Relaxed structures from a DFT study of the fcc Ir(111) / 4 atomic planes of bcc Ta(110) / fcc Ir(111) junction

They can include metastable forms and reference structures, such as a clean host or a free molecule. Learned potentials proposed many of the starting structures, and made any amorphous part.

The stack (Ir60Ta20), relaxed in r2SCAN under constraints:
80
Lattice="5.4519 0 0 1.4045 7.0578 0 0 0 43" pbc="T T F"
Ir 2.724 1.562 6.5
Ir 5.45 1.562 6.5
Ir 1.374 3.914 6.5
Ir 4.1 3.914 6.5
Ir 2.751 6.267 6.5
Ir 5.477 6.267 6.5
Ir 1.358 0.779 8.719
Ir 4.084 0.779 8.719
Ir 2.735 3.131 8.719
Ir 5.461 3.131 8.719
Ir 1.386 5.484 8.719
Ir 4.112 5.484 8.719
Ir 1.372 2.346 10.912
Ir 4.097 2.357 10.915
Ir 2.736 4.702 10.915
Ir 5.47 4.69 10.913
Ir 4.132 7.048 10.915
Ir 6.852 7.056 10.915
Ir 2.755 1.55 13.117
Ir 5.446 1.585 13.131
Ir 4.083 3.939 13.132
Ir 5.505 6.238 13.116
Ir 2.764 6.292 13.131
Ir 1.369 3.905 13.162
Ir 4.124 0.717 15.32
Ir 1.37 0.861 15.362
Ir 2.695 3.086 15.406
Ir 1.459 5.463 15.409
Ir 4.105 5.532 15.423
Ir 5.372 3.158 15.461
Ta 3.827 1.47 17.694
Ta 0.96 2.747 17.718
Ta 3.357 4.216 17.682
Ta 5.732 5.661 17.683
Ta 2.794 6.944 17.693
Ta 5.352 0.679 20.023
Ta 2.376 2.097 20.05
Ta 1.815 4.92 20.044
Ta 4.288 6.325 20.044
Ta 4.842 3.503 20.051
Ta 3.868 1.381 22.341
Ta 0.885 2.798 22.333
Ta 5.783 5.615 22.346
Ta 3.31 4.217 22.358
Ta 2.788 7.035 22.365
Ta 5.312 0.763 24.7
Ta 2.447 2.042 24.669
Ta 4.843 3.509 24.709
Ta 1.767 4.954 24.713
Ta 4.28 6.238 24.695
Ir 1.411 2.462 26.928
Ir 2.861 0.162 27.026
Ir 4.184 2.388 26.985
Ir 2.949 4.765 26.985
Ir 5.594 4.834 26.969
Ir 0.164 0.019 27.075
Ir 2.858 3.207 29.23
Ir 1.485 0.887 29.26
Ir 4.245 0.852 29.275
Ir 5.572 3.24 29.258
Ir 1.543 5.54 29.276
Ir 4.253 5.594 29.261
Ir 2.86 1.648 31.479
Ir 5.586 1.659 31.476
Ir 1.506 3.991 31.479
Ir 4.224 4.004 31.476
Ir 2.888 6.358 31.477
Ir 5.621 6.35 31.477
Ir 0.12 0.081 33.673
Ir 2.846 0.081 33.673
Ir 1.497 2.434 33.673
Ir 4.223 2.434 33.673
Ir 2.874 4.786 33.673
Ir 5.6 4.786 33.673
Ir 1.485 0.864 35.892
Ir 4.211 0.864 35.892
Ir 2.862 3.216 35.892
Ir 5.588 3.216 35.892
Ir 1.513 5.569 35.892
Ir 4.239 5.569 35.892

The stack (Ir60Ta20), relaxed in r2SCAN under constraints:
80
Lattice="5.4519 0 0 1.4045 7.0578 0 0 0 43" pbc="T T F"
Ir 2.724 1.562 6.5
Ir 5.45 1.562 6.5
Ir 1.374 3.914 6.5
Ir 4.1 3.914 6.5
Ir 2.751 6.267 6.5
Ir 5.477 6.267 6.5
Ir 1.358 0.779 8.719
Ir 4.084 0.779 8.719
Ir 2.735 3.131 8.719
Ir 5.461 3.131 8.719
Ir 1.386 5.484 8.719
Ir 4.112 5.484 8.719
Ir 2.723 0.001 10.916
Ir 4.093 2.346 10.911
Ir 1.363 2.358 10.914
Ir 2.746 4.694 10.915
Ir 5.464 4.704 10.915
Ir 1.406 7.052 10.917
Ir 2.697 1.59 13.126
Ir 5.461 1.559 13.127
Ir 1.369 3.944 13.127
Ir 2.797 6.243 13.115
Ir 5.497 6.291 13.135
Ir 4.105 3.904 13.159
Ir 4.05 0.863 15.332
Ir 1.342 0.726 15.36
Ir 5.462 3.087 15.421
Ir 1.42 5.539 15.399
Ir 4.215 5.456 15.405
Ir 2.667 3.153 15.455
Ta 4.436 0.057 17.684
Ta 1.427 1.624 17.709
Ta 3.929 2.936 17.694
Ta 0.891 4.347 17.678
Ta 3.246 5.844 17.701
Ta 2.919 0.839 20.028
Ta 5.371 2.268 20.045
Ta 2.394 3.665 20.041
Ta 4.821 5.082 20.046
Ta 1.839 6.497 20.05
Ta 1.424 1.551 22.34
Ta 3.893 2.964 22.342
Ta 6.319 4.382 22.347
Ta 3.342 5.78 22.344
Ta 4.393 0.149 22.363
Ta 2.881 0.935 24.704
Ta 5.465 2.205 24.69
Ta 2.37 3.695 24.711
Ta 4.779 5.116 24.694
Ta 1.841 6.42 24.681
Ir 6.009 4.884 26.937
Ir 0.466 0.252 27.035
Ir 1.805 2.497 26.988
Ir 4.459 2.578 26.976
Ir 3.215 4.949 26.968
Ir 3.212 0.114 27.058
Ir 4.57 4.13 29.229
Ir 3.177 1.743 29.254
Ir 0.426 1.792 29.275
Ir 1.854 4.091 29.262
Ir 5.974 6.445 29.263
Ir 3.209 6.476 29.264
Ir 1.815 0.982 31.472
Ir 4.547 0.975 31.474
Ir 3.21 3.329 31.475
Ir 5.928 3.34 31.474
Ir 1.858 5.675 31.475
Ir 4.58 5.687 31.478
Ir 0.46 0.195 33.67
Ir 3.186 0.195 33.67
Ir 1.837 2.548 33.67
Ir 4.563 2.548 33.67
Ir 3.213 4.9 33.67
Ir 5.939 4.9 33.67
Ir 0.471 1.765 35.889
Ir 3.197 1.765 35.889
Ir 1.848 4.117 35.889
Ir 4.574 4.117 35.889
Ir 3.225 6.47 35.889
Ir 5.951 6.47 35.889

The stack (Ir60Ta20), relaxed in r2SCAN under constraints:
80
Lattice="5.4519 0 0 1.4045 7.0578 0 0 0 43" pbc="T T F"
Ir 2.724 1.562 6.5
Ir 5.45 1.562 6.5
Ir 1.374 3.914 6.5
Ir 4.1 3.914 6.5
Ir 2.751 6.267 6.5
Ir 5.477 6.267 6.5
Ir 1.358 0.779 8.719
Ir 4.084 0.779 8.719
Ir 2.735 3.131 8.719
Ir 5.461 3.131 8.719
Ir 1.386 5.484 8.719
Ir 4.112 5.484 8.719
Ir 4.105 2.345 10.916
Ir 1.373 2.353 10.915
Ir 2.748 4.7 10.912
Ir 5.473 4.712 10.914
Ir 6.847 7.044 10.913
Ir 4.113 7.057 10.915
Ir 5.482 1.536 13.114
Ir 2.737 1.59 13.133
Ir 1.367 3.941 13.129
Ir 4.13 3.907 13.117
Ir 5.462 6.296 13.131
Ir 2.747 6.261 13.163
Ir 5.494 3.076 15.324
Ir 1.442 0.761 15.418
Ir 4.087 0.833 15.417
Ir 2.741 3.219 15.352
Ir 4.082 5.443 15.411
Ir 1.301 5.511 15.457
Ta 0.287 1.007 17.687
Ta 2.815 2.286 17.694
Ta 5.262 3.872 17.695
Ta 2.382 5.15 17.714
Ta 4.773 6.613 17.68
Ta 1.844 0.262 20.046
Ta 4.316 1.671 20.046
Ta 1.324 3.08 20.016
Ta 3.794 4.488 20.051
Ta 6.263 5.902 20.056
Ta 0.365 0.961 22.343
Ta 2.836 2.371 22.344
Ta 5.272 3.788 22.337
Ta 2.291 5.202 22.342
Ta 4.757 6.611 22.375
Ta 1.858 0.348 24.698
Ta 4.401 1.623 24.701
Ta 1.315 3.084 24.712
Ta 3.708 4.538 24.681
Ta 6.264 5.82 24.694
Ir 4.828 4.216 26.935
Ir 0.633 1.831 26.979
Ir 3.28 1.906 26.971
Ir 2.043 4.281 26.977
Ir 3.4 6.504 27.047
Ir 6.1 6.647 27.061
Ir 3.384 3.462 29.228
Ir 1.99 1.075 29.257
Ir 4.695 1.128 29.278
Ir 6.12 3.426 29.261
Ir 2.007 5.814 29.272
Ir 4.771 5.781 29.263
Ir 0.623 0.318 31.475
Ir 3.355 0.311 31.476
Ir 2.019 2.665 31.477
Ir 4.737 2.677 31.477
Ir 3.386 5.022 31.48
Ir 6.113 5.01 31.477
Ir 0.644 1.884 33.672
Ir 3.37 1.884 33.672
Ir 2.021 4.237 33.672
Ir 4.747 4.237 33.672
Ir 3.398 6.589 33.672
Ir 6.124 6.589 33.672
Ir 2.005 1.101 35.891
Ir 4.731 1.101 35.891
Ir 3.381 3.454 35.891
Ir 6.107 3.454 35.891
Ir 2.032 5.807 35.891
Ir 4.758 5.807 35.891

One of the parted halves (Ir30Ta20), relaxed in r2SCAN with the first 12 atoms held:
50
Lattice="5.4519 0 0 1.4045 7.0578 0 0 0 43" pbc="T T F"
Ir 2.724 1.562 6.5
Ir 5.45 1.562 6.5
Ir 1.374 3.914 6.5
Ir 4.1 3.914 6.5
Ir 2.751 6.267 6.5
Ir 5.477 6.267 6.5
Ir 1.358 0.779 8.719
Ir 4.084 0.779 8.719
Ir 2.735 3.131 8.719
Ir 5.461 3.131 8.719
Ir 1.386 5.484 8.719
Ir 4.112 5.484 8.719
Ir 5.448 0 10.915
Ir 1.371 2.347 10.912
Ir 4.096 2.358 10.915
Ir 2.736 4.703 10.915
Ir 5.47 4.691 10.913
Ir 4.132 7.05 10.915
Ir 2.754 1.553 13.117
Ir 5.445 1.587 13.129
Ir 4.084 3.941 13.133
Ir 5.507 6.24 13.115
Ir 2.765 6.294 13.132
Ir 1.37 3.907 13.162
Ir 4.121 0.72 15.319
Ir 1.366 0.865 15.359
Ir 2.698 3.089 15.41
Ir 1.463 5.468 15.409
Ir 4.11 5.536 15.419
Ir 5.374 3.159 15.466
Ta 3.854 1.485 17.695
Ta 0.981 2.762 17.72
Ta 3.381 4.227 17.681
Ta 5.754 5.676 17.684
Ta 2.823 6.956 17.694
Ta 5.379 0.699 20.015
Ta 2.399 2.107 20.044
Ta 1.844 4.938 20.038
Ta 4.324 6.341 20.037
Ta 4.869 3.515 20.054
Ta 3.891 1.403 22.364
Ta 0.902 2.819 22.365
Ta 3.36 4.229 22.371
Ta 5.818 5.638 22.362
Ta 2.826 7.051 22.362
Ta 5.384 0.7 24.612
Ta 2.392 2.11 24.61
Ta 4.847 3.52 24.612
Ta 1.869 4.936 24.611
Ta 4.33 6.348 24.607

One of the parted halves (Ir30), relaxed in r2SCAN with the first 12 atoms held:
30
Lattice="5.4519 0 0 1.4045 7.0578 0 0 0 43" pbc="T T F"
Ir 0.12 0.081 33.673
Ir 2.846 0.081 33.673
Ir 1.497 2.434 33.673
Ir 4.223 2.434 33.673
Ir 2.874 4.786 33.673
Ir 5.6 4.786 33.673
Ir 1.485 0.864 35.892
Ir 4.211 0.864 35.892
Ir 2.862 3.216 35.892
Ir 5.588 3.216 35.892
Ir 1.513 5.569 35.892
Ir 4.239 5.569 35.892
Ir 0.131 0.086 27.078
Ir 2.857 0.086 27.077
Ir 1.508 2.439 27.077
Ir 4.234 2.439 27.077
Ir 2.885 4.792 27.078
Ir 5.611 4.792 27.077
Ir 1.495 0.867 29.248
Ir 4.221 0.867 29.248
Ir 2.872 3.219 29.248
Ir 5.598 3.22 29.248
Ir 1.523 5.572 29.248
Ir 4.249 5.572 29.248
Ir 2.86 1.65 31.465
Ir 5.585 1.65 31.465
Ir 1.51 4.003 31.465
Ir 4.236 4.003 31.465
Ir 2.887 6.356 31.465
Ir 5.613 6.356 31.465
